Relaxed structures: F-43m GaAs(110) on Cmcm BaPdS2(010)

5 cells of GaAs(110) on 3 of BaPdS2(010), with [001] along [001]; the film is strained by +1.8% and −0.8% in the plane and +0.1% along its normal. The learned potential PET-MAD placed the film on the substrate, for up to three pairs of terminations. DFT then relaxed up to 6 Å on each side of the interface, with the rest of the substrate held and the rest of the film rigid, and the same atoms of each slab alone.

The interface (60 As, 30 Ba, 60 Ga, 30 Pd and 60 S atoms), relaxed in r2SCAN+rVV10:
240
Lattice="5.6048 0 0 0 20.3313 0 0 0 64" pbc="T T F"
Ba 1.395 3.394 7.557
Ba 1.395 10.171 7.557
Ba 1.395 16.948 7.557
S 4.201 1.616 7.891
S 4.202 5.174 7.893
S 4.201 8.393 7.891
S 4.202 11.951 7.893
S 4.201 15.17 7.891
S 4.202 18.729 7.893
Pd 2.806 0.006 8.944
Pd 5.601 0.007 8.941
Pd 2.806 6.783 8.944
Pd 5.601 6.784 8.941
Pd 2.806 13.56 8.944
Pd 5.601 13.561 8.941
S 1.401 1.62 10.011
S 1.4 5.168 10.012
S 1.401 8.397 10.011
S 1.4 11.945 10.012
S 1.401 15.174 10.011
S 1.4 18.722 10.012
Ba 4.206 3.389 10.588
Ba 4.206 10.166 10.588
Ba 4.206 16.943 10.588
Ba 1.401 0 12.715
Ba 1.401 6.777 12.715
Ba 1.401 13.554 12.715
S 4.204 1.78 13.292
S 4.204 4.997 13.292
S 4.204 8.557 13.292
S 4.204 11.775 13.292
S 4.204 15.334 13.292
S 4.204 18.552 13.292
Pd 0 3.389 14.32
Pd 2.802 3.389 14.32
Pd 0 10.166 14.32
Pd 2.802 10.166 14.32
Pd 0 16.943 14.32
Pd 2.802 16.943 14.32
S 1.401 1.78 15.348
S 1.401 4.997 15.348
S 1.401 8.557 15.348
S 1.401 11.775 15.348
S 1.401 15.334 15.348
S 1.401 18.552 15.348
Ba 4.204 0 15.925
Ba 4.204 6.777 15.925
Ba 4.204 13.554 15.925
Ba 1.401 3.389 18.049
Ba 1.401 10.166 18.049
Ba 1.401 16.943 18.049
S 4.204 1.609 18.625
S 4.204 5.168 18.625
S 4.204 8.386 18.625
S 4.204 11.945 18.625
S 4.204 15.163 18.625
S 4.204 18.722 18.625
Pd 0 0 19.653
Pd 2.802 0 19.653
Pd 0 6.777 19.653
Pd 2.802 6.777 19.653
Pd 0 13.554 19.653
Pd 2.802 13.554 19.653
S 1.401 1.609 20.681
S 1.401 5.168 20.681
S 1.401 8.386 20.681
S 1.401 11.945 20.681
S 1.401 15.163 20.681
S 1.401 18.722 20.681
Ba 4.204 3.389 21.258
Ba 4.204 10.166 21.258
Ba 4.204 16.943 21.258
Ba 1.401 0 23.382
Ba 1.401 6.777 23.382
Ba 1.401 13.554 23.382
S 4.204 1.78 23.958
S 4.204 4.997 23.958
S 4.204 8.557 23.958
S 4.204 11.775 23.958
S 4.204 15.334 23.958
S 4.204 18.552 23.958
Pd 0 3.389 24.986
Pd 2.802 3.389 24.986
Pd 0 10.166 24.986
Pd 2.802 10.166 24.986
Pd 0 16.943 24.986
Pd 2.802 16.943 24.986
S 1.401 1.78 26.015
S 1.401 4.997 26.015
S 1.401 8.557 26.015
S 1.401 11.775 26.015
S 1.401 15.334 26.015
S 1.401 18.552 26.015
Ba 4.204 0 26.591
Ba 4.204 6.777 26.591
Ba 4.204 13.554 26.591
Ba 1.373 3.287 28.733
Ba 1.292 10.195 28.742
Ba 1.433 16.954 28.67
S 4.065 5.243 29.245
S 4.276 15.12 29.23
S 4.073 8.387 29.263
S 4.253 11.921 29.345
S 4.411 18.773 29.268
S 4.358 1.671 29.488
Pd 2.643 6.791 30.318
Pd 5.451 6.785 30.37
Pd 0.051 13.593 30.388
Pd 2.867 13.595 30.384
Pd 0.185 20.29 30.456
Pd 3.005 20.263 30.471
S 1.466 15.225 31.25
S 1.242 5.15 31.289
S 1.585 18.624 31.27
S 1.239 8.36 31.529
S 1.463 12.186 31.702
S 1.643 1.271 31.848
Ba 3.787 10.099 31.756
Ba 4.125 16.869 31.781
Ba 3.868 3.7 31.874
Ga 1.104 0.462 34.118
As 5.023 6.449 34.054
Ga 1.024 12.689 34.115
As 5.199 14.689 34.076
As 5.297 18.777 34.103
Ga 0.879 8.392 34.209
As 5.302 2.434 34.298
As 5.41 10.582 34.299
Ga 0.766 4.552 34.668
Ga 0.814 16.7 34.693
As 2.561 0.42 36.126
As 2.52 8.53 36.099
As 2.56 12.631 36.087
As 2.58 4.514 36.249
Ga 3.951 6.557 36.227
Ga 3.928 10.576 36.195
Ga 3.999 14.611 36.188
As 2.651 16.696 36.231
Ga 4.014 18.779 36.175
Ga 3.927 2.437 36.271
Ga 1.158 12.617 38.142
Ga 1.156 0.417 38.163
As 5.362 2.45 38.232
Ga 1.113 4.497 38.225
As 5.359 6.54 38.212
Ga 1.14 8.573 38.163
As 5.337 10.593 38.199
As 5.373 14.65 38.204
Ga 1.147 16.693 38.201
As 5.365 18.727 38.208
As 2.554 0.426 40.19
Ga 3.943 2.459 40.19
As 2.554 4.493 40.19
Ga 3.943 6.525 40.19
As 2.554 8.559 40.19
Ga 3.943 10.591 40.19
As 2.554 12.625 40.19
Ga 3.943 14.658 40.19
As 2.554 16.691 40.19
Ga 3.943 18.724 40.19
Ga 1.141 0.426 42.19
As 5.357 2.459 42.189
Ga 1.141 4.492 42.19
As 5.357 6.526 42.189
Ga 1.141 8.558 42.19
As 5.357 10.592 42.189
Ga 1.141 12.624 42.19
As 5.357 14.658 42.189
Ga 1.141 16.691 42.19
As 5.357 18.724 42.189
As 2.554 0.426 44.189
Ga 3.943 2.459 44.189
As 2.554 4.493 44.189
Ga 3.943 6.525 44.189
As 2.554 8.559 44.189
Ga 3.943 10.591 44.189
As 2.554 12.625 44.189
Ga 3.943 14.658 44.189
As 2.554 16.691 44.189
Ga 3.943 18.724 44.189
Ga 1.141 0.426 46.189
As 5.357 2.459 46.189
Ga 1.141 4.492 46.189
As 5.357 6.526 46.189
Ga 1.141 8.558 46.189
As 5.357 10.592 46.189
Ga 1.141 12.624 46.189
As 5.357 14.658 46.189
Ga 1.141 16.691 46.189
As 5.357 18.724 46.189
As 2.554 0.426 48.189
Ga 3.943 2.459 48.189
As 2.554 4.493 48.189
Ga 3.943 6.525 48.189
As 2.554 8.559 48.189
Ga 3.943 10.591 48.189
As 2.554 12.625 48.189
Ga 3.943 14.658 48.189
As 2.554 16.691 48.189
Ga 3.943 18.724 48.189
Ga 1.141 0.426 50.188
As 5.357 2.459 50.188
Ga 1.141 4.492 50.188
As 5.357 6.526 50.188
Ga 1.141 8.558 50.188
As 5.357 10.592 50.188
Ga 1.141 12.624 50.188
As 5.357 14.658 50.188
Ga 1.141 16.691 50.188
As 5.357 18.724 50.188
As 2.53 0.426 52.201
Ga 3.929 2.459 52.171
As 2.53 4.492 52.201
Ga 3.929 6.525 52.171
As 2.53 8.559 52.201
Ga 3.929 10.592 52.171
As 2.53 12.625 52.201
Ga 3.929 14.658 52.171
As 2.53 16.691 52.201
Ga 3.929 18.724 52.171
As 5.364 2.456 54.171
As 5.364 6.522 54.171
As 5.364 10.589 54.171
As 5.364 14.655 54.171
As 5.364 18.721 54.171
Ga 1.154 0.423 54.265
Ga 1.154 4.49 54.265
Ga 1.154 8.556 54.265
Ga 1.154 12.622 54.265
Ga 1.154 16.689 54.265
Ga 3.537 2.454 55.76
Ga 3.537 6.52 55.76
Ga 3.537 10.586 55.76
Ga 3.537 14.653 55.76
Ga 3.537 18.719 55.76
As 2.364 0.419 56.419
As 2.364 4.486 56.419
As 2.364 8.552 56.419
As 2.364 12.618 56.419
As 2.364 16.685 56.419

The strained slab of F-43m GaAs(110) alone (60 As and 60 Ga atoms), relaxed in r2SCAN+rVV10:
120
Lattice="5.6048 0 0 0 20.3313 0 0 0 35.84" pbc="T T F"
As 5.154 2.462 6.69
As 5.153 6.528 6.69
As 5.153 10.595 6.691
As 5.154 14.662 6.691
As 5.154 18.727 6.69
Ga 0.723 0.43 7.348
Ga 0.721 4.496 7.348
Ga 0.722 8.563 7.348
Ga 0.723 12.63 7.349
Ga 0.723 16.695 7.349
Ga 3.945 2.465 8.843
Ga 3.945 6.532 8.844
Ga 3.945 10.598 8.844
Ga 3.946 14.664 8.845
Ga 3.946 18.731 8.844
As 2.55 0.432 8.936
As 2.549 4.498 8.936
As 2.55 8.566 8.936
As 2.55 12.632 8.937
As 2.551 16.698 8.937
Ga 1.118 0.436 10.938
As 5.324 2.469 10.907
Ga 1.118 4.502 10.938
As 5.323 6.536 10.908
Ga 1.118 8.568 10.938
As 5.324 10.601 10.907
Ga 1.119 12.634 10.938
As 5.324 14.667 10.907
Ga 1.119 16.7 10.938
As 5.324 18.733 10.907
As 2.543 0.436 12.921
Ga 3.933 2.468 12.921
As 2.543 4.502 12.921
Ga 3.933 6.534 12.921
As 2.543 8.568 12.921
Ga 3.933 10.601 12.921
As 2.543 12.634 12.921
Ga 3.933 14.667 12.921
As 2.543 16.701 12.921
Ga 3.933 18.733 12.921
Ga 1.13 0.435 14.92
As 5.346 2.469 14.92
Ga 1.13 4.501 14.92
As 5.346 6.535 14.92
Ga 1.13 8.567 14.92
As 5.346 10.601 14.92
Ga 1.13 12.634 14.92
As 5.346 14.667 14.92
Ga 1.13 16.7 14.92
As 5.346 18.734 14.92
As 2.543 0.436 16.92
Ga 3.933 2.468 16.92
As 2.543 4.502 16.92
Ga 3.933 6.534 16.92
As 2.543 8.568 16.92
Ga 3.933 10.601 16.92
As 2.543 12.634 16.92
Ga 3.933 14.667 16.92
As 2.543 16.701 16.92
Ga 3.933 18.733 16.92
Ga 1.13 0.435 18.92
As 5.346 2.469 18.92
Ga 1.13 4.501 18.92
As 5.346 6.535 18.92
Ga 1.13 8.567 18.92
As 5.346 10.601 18.92
Ga 1.13 12.634 18.92
As 5.346 14.667 18.92
Ga 1.13 16.7 18.92
As 5.346 18.734 18.92
As 2.543 0.436 20.919
Ga 3.933 2.468 20.919
As 2.543 4.502 20.919
Ga 3.933 6.534 20.919
As 2.543 8.568 20.919
Ga 3.933 10.601 20.919
As 2.543 12.634 20.919
Ga 3.933 14.667 20.919
As 2.543 16.701 20.919
Ga 3.933 18.733 20.919
Ga 1.13 0.435 22.919
As 5.346 2.469 22.919
Ga 1.13 4.501 22.919
As 5.346 6.535 22.919
Ga 1.13 8.567 22.919
As 5.346 10.601 22.919
Ga 1.13 12.634 22.919
As 5.346 14.667 22.919
Ga 1.13 16.7 22.919
As 5.346 18.734 22.919
As 2.519 0.435 24.932
Ga 3.918 2.468 24.902
As 2.519 4.502 24.932
Ga 3.918 6.535 24.902
As 2.519 8.568 24.932
Ga 3.918 10.601 24.902
As 2.519 12.634 24.932
Ga 3.918 14.667 24.902
As 2.519 16.701 24.932
Ga 3.918 18.733 24.902
As 5.354 2.466 26.902
As 5.354 6.532 26.902
As 5.354 10.598 26.902
As 5.354 14.664 26.902
As 5.354 18.73 26.902
Ga 1.143 0.433 26.996
Ga 1.143 4.499 26.996
Ga 1.143 8.565 26.996
Ga 1.143 12.631 26.996
Ga 1.143 16.698 26.996
Ga 3.526 2.463 28.491
Ga 3.526 6.529 28.491
Ga 3.526 10.596 28.491
Ga 3.526 14.662 28.491
Ga 3.526 18.728 28.491
As 2.353 0.429 29.15
As 2.353 4.495 29.15
As 2.353 8.561 29.15
As 2.353 12.627 29.15
As 2.353 16.694 29.15
